Relaxed structures from a DFT study of Br on Te's site at the coherent twin boundary on (111) in ZnTe (F-43m)

They can include metastable forms and reference structures, such as a clean host or a free molecule. Learned potentials proposed many of the starting structures, and made any amorphous part.

A guest at one site (BrTe119Zn120, charge +1), relaxed in r2SCAN:
240
Lattice="12.9704 -7.4884 0 0 14.9769 0 0 0 35.3345" pbc="T T T"
Te 10.795 -3.757 2.618
Te 6.479 -3.741 2.629
Br 0 0 2.635
Te 4.319 0.018 2.618
Te 8.647 0 2.63
Te 2.175 3.731 2.618
Te 6.491 3.748 2.629
Te 10.827 3.739 2.618
Te 0 7.482 2.629
Te 4.323 7.488 2.63
Te 8.652 7.507 2.618
Te 2.144 11.228 2.618
Zn 8.63 -4.982 3.539
Zn 6.486 -1.248 3.525
Zn 10.808 -1.248 3.525
Zn 4.341 2.506 3.539
Zn 8.647 2.496 3.524
Zn 2.162 6.241 3.525
Zn 6.485 6.241 3.525
Zn 0 9.965 3.539
Zn 4.324 9.984 3.524
Zn 2.29 -1.322 3.571
Zn 0 2.644 3.571
Zn 10.68 6.166 3.571
Te 8.638 -4.987 6.169
Te 10.807 -1.254 6.162
Te 2.143 -1.237 6.171
Te 6.482 -1.243 6.162
Te 0 2.474 6.171
Te 4.333 2.502 6.169
Te 8.653 2.497 6.162
Te 2.164 6.235 6.162
Te 6.489 6.245 6.162
Te 10.828 6.251 6.171
Te 0 9.974 6.169
Te 4.318 9.986 6.162
Zn 10.787 -6.227 7.072
Zn 4.327 -2.498 7.056
Zn 8.642 -2.49 7.065
Zn 6.494 1.249 7.065
Zn 10.806 1.241 7.065
Zn 2.184 1.261 7.072
Zn 0 4.996 7.056
Zn 4.329 4.999 7.065
Zn 8.645 4.991 7.056
Zn 2.165 8.729 7.065
Zn 6.478 8.738 7.065
Zn 0.001 12.455 7.072
Te 10.808 -6.239 9.712
Te 4.321 -2.494 9.702
Te 8.645 -2.495 9.71
Te 2.163 1.249 9.712
Te 6.488 1.249 9.71
Te 10.809 1.246 9.71
Te 0.001 4.989 9.702
Te 4.326 4.994 9.71
Te 8.65 4.994 9.702
Te 2.162 8.734 9.71
Te 6.484 8.738 9.71
Te 0.001 12.48 9.712
Zn 8.643 -4.99 10.604
Zn 10.809 -1.25 10.602
Zn 2.164 -1.249 10.604
Zn 6.484 -1.247 10.602
Zn 0 2.498 10.604
Zn 4.328 2.499 10.604
Zn 8.649 2.498 10.602
Zn 2.162 6.238 10.602
Zn 6.488 6.242 10.602
Zn 10.808 6.24 10.604
Zn 0 9.98 10.604
Zn 4.322 9.986 10.602
Te 8.648 -4.992 13.241
Te 2.163 -1.248 13.24
Te 6.485 -1.248 13.239
Te 10.81 -1.248 13.239
Te 0.001 2.497 13.24
Te 4.324 2.497 13.241
Te 8.648 2.498 13.239
Te 2.162 6.24 13.239
Te 6.487 6.24 13.239
Te 10.809 6.241 13.24
Te 0.001 9.985 13.241
Te 4.324 9.986 13.239
Zn 6.486 -3.744 14.126
Zn 10.809 -3.743 14.126
Zn 0.001 0 14.126
Zn 4.325 0.001 14.127
Zn 8.648 0 14.123
Zn 2.163 3.745 14.126
Zn 6.486 3.745 14.126
Zn 10.809 3.744 14.126
Zn 0.001 7.488 14.126
Zn 4.324 7.489 14.123
Zn 8.647 7.489 14.126
Zn 2.163 11.232 14.126
Te 6.486 -3.744 16.768
Te 10.809 -3.744 16.768
Te 0.001 0 16.768
Te 4.324 0 16.768
Te 8.648 0 16.766
Te 2.162 3.745 16.768
Te 6.486 3.745 16.768
Te 10.809 3.745 16.768
Te 0.001 7.489 16.768
Te 4.324 7.489 16.766
Te 8.648 7.489 16.768
Te 2.162 11.233 16.768
Zn 10.809 -6.24 17.651
Zn 4.324 -2.496 17.651
Zn 8.648 -2.495 17.651
Zn 2.162 1.248 17.651
Zn 6.486 1.248 17.651
Zn 10.809 1.248 17.651
Zn 0.001 4.993 17.651
Zn 4.324 4.993 17.651
Zn 8.648 4.993 17.651
Zn 2.163 8.737 17.651
Zn 6.485 8.737 17.651
Zn 0.001 12.481 17.651
Te 10.809 -6.24 20.297
Te 4.324 -2.496 20.297
Te 8.647 -2.496 20.297
Te 2.162 1.248 20.297
Te 6.486 1.248 20.297
Te 10.809 1.248 20.297
Te 0.001 4.993 20.297
Te 4.324 4.993 20.297
Te 8.648 4.993 20.297
Te 2.163 8.737 20.297
Te 6.486 8.737 20.297
Te 0.001 12.481 20.297
Zn 8.647 -4.992 21.176
Zn 2.162 -1.248 21.176
Zn 6.485 -1.248 21.177
Zn 10.809 -1.248 21.177
Zn 0 2.496 21.176
Zn 4.324 2.496 21.176
Zn 8.647 2.497 21.177
Zn 2.162 6.241 21.177
Zn 6.486 6.241 21.177
Zn 10.809 6.241 21.176
Zn 0 9.985 21.176
Zn 4.324 9.985 21.177
Te 8.648 -4.992 23.825
Te 2.162 -1.248 23.826
Te 6.485 -1.248 23.826
Te 10.81 -1.248 23.826
Te 0 2.496 23.826
Te 4.323 2.496 23.825
Te 8.647 2.497 23.826
Te 2.162 6.24 23.826
Te 6.486 6.24 23.826
Te 10.809 6.241 23.826
Te 0 9.985 23.825
Te 4.324 9.985 23.826
Zn 6.487 -3.745 24.708
Zn 10.809 -3.744 24.707
Zn 0 0 24.707
Zn 4.323 0 24.708
Zn 8.647 0 24.705
Zn 2.162 3.744 24.708
Zn 6.484 3.744 24.708
Zn 10.809 3.745 24.708
Zn 0 7.49 24.708
Zn 4.324 7.489 24.705
Zn 8.648 7.489 24.708
Zn 2.162 11.233 24.708
Te 6.488 -3.746 27.371
Te 10.81 -3.744 27.371
Te 0 0 27.371
Te 4.323 0 27.371
Te 8.647 0 27.368
Te 2.161 3.745 27.371
Te 6.483 3.743 27.371
Te 10.808 3.745 27.371
Te 0 7.492 27.371
Te 4.324 7.489 27.368
Te 8.648 7.488 27.371
Te 2.162 11.234 27.371
Zn 2.161 -1.247 28.248
Zn 6.487 -1.249 28.246
Zn 10.809 -1.246 28.245
Zn 0 2.496 28.248
Zn 8.646 2.496 28.246
Zn 2.162 6.242 28.245
Zn 6.484 6.24 28.246
Zn 10.81 6.241 28.248
Zn 4.325 9.984 28.245
Zn 8.65 -4.994 28.251
Zn 4.321 2.495 28.251
Zn 0 9.988 28.251
Te 8.651 -4.994 30.908
Te 2.162 -1.248 30.906
Te 6.488 -1.249 30.899
Te 10.808 -1.246 30.899
Te 0 2.497 30.906
Te 4.32 2.494 30.908
Te 8.645 2.494 30.899
Te 2.162 6.243 30.899
Te 6.483 6.24 30.899
Te 10.808 6.24 30.906
Te 0 9.989 30.908
Te 4.325 9.983 30.899
Zn 10.813 -6.243 31.775
Zn 4.328 -2.499 31.767
Zn 8.649 -2.495 31.773
Zn 2.158 1.246 31.775
Zn 6.485 1.246 31.773
Zn 10.807 1.25 31.773
Zn 0 4.998 31.767
Zn 4.321 4.993 31.773
Zn 8.642 4.99 31.767
Zn 2.163 8.738 31.773
Zn 6.486 8.734 31.773
Zn 0 12.486 31.775
Te 4.333 -2.502 34.425
Te 8.647 -2.494 34.431
Te 6.487 1.247 34.431
Te 10.807 1.247 34.431
Te 0 5.004 34.425
Te 4.323 4.994 34.431
Te 8.637 4.987 34.425
Te 2.163 8.736 34.431
Te 6.483 8.735 34.431
Te 10.797 -6.233 34.451
Te 2.174 1.255 34.451
Te 0 12.467 34.451
Zn 0 0 35.161
Zn 6.494 -3.749 35.314
Zn 10.815 -3.722 35.299
Zn 4.34 -0.016 35.299
Zn 8.647 0 35.315
Zn 6.477 3.739 35.314
Zn 10.787 3.738 35.299
Zn 2.156 3.766 35.299
Zn 0 7.498 35.314
Zn 4.323 7.489 35.315
Zn 8.631 7.472 35.299
Zn 2.184 11.227 35.299

A guest at one site (BrTe119Zn120, charge +1), relaxed in r2SCAN:
240
Lattice="12.9704 -7.4884 0 0 14.9769 0 0 0 35.3345" pbc="T T T"
Te 6.486 -3.745 2.629
Te 10.809 -3.744 2.629
Te 0 0 2.629
Te 4.324 0 2.629
Te 8.647 0 2.63
Te 2.162 3.744 2.629
Te 6.485 3.744 2.629
Te 10.809 3.744 2.629
Te 0 7.489 2.629
Te 4.324 7.488 2.63
Te 8.648 7.488 2.629
Te 2.162 11.233 2.629
Zn 8.648 -4.993 3.505
Zn 2.162 -1.248 3.504
Zn 6.485 -1.249 3.505
Zn 10.81 -1.248 3.505
Zn 0.001 2.496 3.504
Zn 4.323 2.496 3.505
Zn 8.647 2.497 3.505
Zn 2.162 6.24 3.505
Zn 6.486 6.24 3.505
Zn 10.809 6.24 3.504
Zn 0.001 9.985 3.505
Zn 4.324 9.985 3.505
Te 8.648 -4.993 6.158
Te 2.162 -1.248 6.158
Te 6.484 -1.248 6.158
Te 10.81 -1.249 6.158
Te 0 2.496 6.158
Te 4.323 2.496 6.158
Te 8.648 2.498 6.158
Te 2.161 6.239 6.158
Te 6.487 6.24 6.158
Te 10.81 6.241 6.158
Te 0 9.986 6.158
Te 4.324 9.986 6.158
Zn 10.81 -6.241 7.036
Zn 4.322 -2.495 7.039
Zn 8.647 -2.495 7.034
Zn 2.161 1.248 7.036
Zn 6.486 1.248 7.034
Zn 10.809 1.248 7.034
Zn 0.001 4.99 7.039
Zn 4.324 4.993 7.034
Zn 8.649 4.994 7.039
Zn 2.163 8.736 7.034
Zn 6.485 8.737 7.034
Zn 0.001 12.482 7.036
Te 10.808 -6.24 9.706
Te 4.32 -2.494 9.709
Te 8.645 -2.494 9.7
Te 2.163 1.249 9.706
Te 6.488 1.249 9.7
Te 10.808 1.246 9.7
Te 0 4.988 9.708
Te 4.325 4.994 9.7
Te 8.651 4.995 9.709
Te 2.162 8.734 9.7
Te 6.483 8.738 9.7
Te 0 12.48 9.706
Zn 8.642 -4.989 10.572
Zn 2.158 -1.245 10.58
Zn 6.485 -1.246 10.578
Zn 10.807 -1.249 10.578
Zn 0 2.491 10.58
Zn 4.328 2.499 10.572
Zn 8.649 2.496 10.578
Zn 2.163 6.239 10.578
Zn 6.486 6.243 10.578
Zn 10.813 6.243 10.58
Zn 0 9.979 10.572
Zn 4.321 9.984 10.578
Te 8.637 -4.986 13.228
Te 6.487 -1.247 13.233
Te 10.807 -1.247 13.233
Te 4.333 2.502 13.228
Te 8.647 2.494 13.233
Te 2.164 6.242 13.233
Te 6.484 6.242 13.233
Te 0 9.974 13.228
Te 4.323 9.983 13.233
Te 2.174 -1.255 13.254
Te 0 2.511 13.254
Te 10.797 6.234 13.254
Zn 0 0 13.962
Zn 6.477 -3.739 14.117
Zn 10.787 -3.738 14.102
Zn 4.34 0.016 14.102
Zn 8.647 0 14.118
Zn 6.494 3.749 14.117
Zn 10.814 3.722 14.102
Zn 2.184 3.751 14.102
Zn 0 7.479 14.117
Zn 4.323 7.489 14.118
Zn 8.631 7.505 14.102
Zn 2.156 11.211 14.102
Te 6.491 -3.747 16.766
Te 10.827 -3.739 16.755
Br 0 0 16.771
Te 4.319 -0.018 16.755
Te 8.647 0 16.768
Te 2.143 3.75 16.755
Te 6.479 3.741 16.766
Te 10.795 3.758 16.755
Te 0 7.496 16.766
Te 4.323 7.489 16.768
Te 8.651 7.47 16.755
Te 2.175 11.246 16.755
Zn 10.681 -6.166 17.708
Zn 4.341 -2.506 17.677
Zn 8.647 -2.495 17.662
Zn 6.485 1.248 17.662
Zn 10.808 1.248 17.662
Zn 2.29 1.322 17.708
Zn 0 5.012 17.676
Zn 4.323 4.993 17.662
Zn 8.629 4.982 17.677
Zn 2.162 8.736 17.662
Zn 6.485 8.737 17.662
Zn 0 12.333 17.708
Te 10.827 -6.251 20.308
Te 4.333 -2.502 20.308
Te 8.653 -2.497 20.3
Te 2.143 1.237 20.308
Te 6.481 1.243 20.3
Te 10.806 1.254 20.3
Te 0 5.004 20.308
Te 4.317 4.991 20.3
Te 8.637 4.987 20.308
Te 2.163 8.742 20.3
Te 6.489 8.732 20.3
Te 0 12.503 20.308
Zn 8.644 -4.991 21.189
Zn 2.184 -1.261 21.204
Zn 6.493 -1.249 21.198
Zn 10.805 -1.24 21.198
Zn 0 2.522 21.203
Zn 4.326 2.498 21.189
Zn 8.642 2.489 21.198
Zn 2.165 6.248 21.198
Zn 6.476 6.239 21.198
Zn 10.786 6.228 21.204
Zn 0 9.982 21.189
Zn 4.328 9.978 21.198
Te 8.651 -4.995 23.825
Te 2.162 -1.249 23.834
Te 6.488 -1.25 23.833
Te 10.808 -1.245 23.833
Te 0 2.497 23.834
Te 4.319 2.493 23.825
Te 8.644 2.494 23.833
Te 2.162 6.243 23.833
Te 6.482 6.239 23.833
Te 10.808 6.24 23.834
Te 0 9.99 23.825
Te 4.326 9.983 23.833
Zn 6.488 -3.746 24.724
Zn 10.807 -3.741 24.727
Zn 0 0 24.727
Zn 4.327 -0.001 24.727
Zn 8.647 0 24.73
Zn 2.163 3.747 24.727
Zn 6.482 3.742 24.724
Zn 10.806 3.741 24.727
Zn 0 7.492 24.724
Zn 4.323 7.488 24.73
Zn 8.643 7.488 24.727
Zn 2.164 11.229 24.727
Te 6.487 -3.745 27.373
Te 10.809 -3.744 27.374
Te 0 0 27.374
Te 4.324 0 27.374
Te 8.647 0 27.377
Te 2.162 3.744 27.374
Te 6.484 3.743 27.373
Te 10.809 3.744 27.374
Te 0 7.49 27.373
Te 4.324 7.488 27.377
Te 8.647 7.488 27.374
Te 2.162 11.232 27.374
Zn 8.647 -4.993 28.266
Zn 2.163 -1.248 28.265
Zn 6.486 -1.249 28.265
Zn 10.81 -1.247 28.265
Zn 0 2.497 28.264
Zn 4.323 2.496 28.266
Zn 8.646 2.496 28.265
Zn 2.161 6.241 28.265
Zn 6.485 6.239 28.265
Zn 10.808 6.24 28.265
Zn 0 9.985 28.266
Zn 4.325 9.985 28.265
Te 8.647 -4.992 30.906
Te 2.162 -1.248 30.905
Te 6.485 -1.249 30.905
Te 10.809 -1.248 30.905
Te 0 2.496 30.905
Te 4.324 2.496 30.906
Te 8.647 2.496 30.905
Te 2.162 6.24 30.905
Te 6.486 6.24 30.905
Te 10.809 6.24 30.905
Te 0 9.984 30.906
Te 4.324 9.985 30.905
Zn 10.809 -6.241 31.788
Zn 4.324 -2.496 31.789
Zn 8.647 -2.496 31.788
Zn 2.162 1.248 31.788
Zn 6.486 1.248 31.788
Zn 10.809 1.248 31.788
Zn 0 4.992 31.789
Zn 4.324 4.992 31.788
Zn 8.647 4.992 31.789
Zn 2.162 8.736 31.788
Zn 6.485 8.736 31.788
Zn 0 12.481 31.788
Te 10.809 -6.241 34.434
Te 4.324 -2.496 34.434
Te 8.647 -2.496 34.434
Te 2.162 1.248 34.434
Te 6.486 1.248 34.434
Te 10.809 1.248 34.434
Te 0 4.992 34.434
Te 4.324 4.992 34.434
Te 8.647 4.992 34.434
Te 2.162 8.736 34.434
Te 6.485 8.736 34.434
Te 0 12.481 34.434
Zn 6.486 -3.744 35.314
Zn 10.809 -3.744 35.313
Zn 0 0 35.314
Zn 4.324 0 35.313
Zn 8.647 0 35.315
Zn 2.162 3.744 35.313
Zn 6.485 3.744 35.314
Zn 10.809 3.744 35.313
Zn 0 7.489 35.314
Zn 4.324 7.488 35.315
Zn 8.647 7.488 35.313
Zn 2.162 11.233 35.313
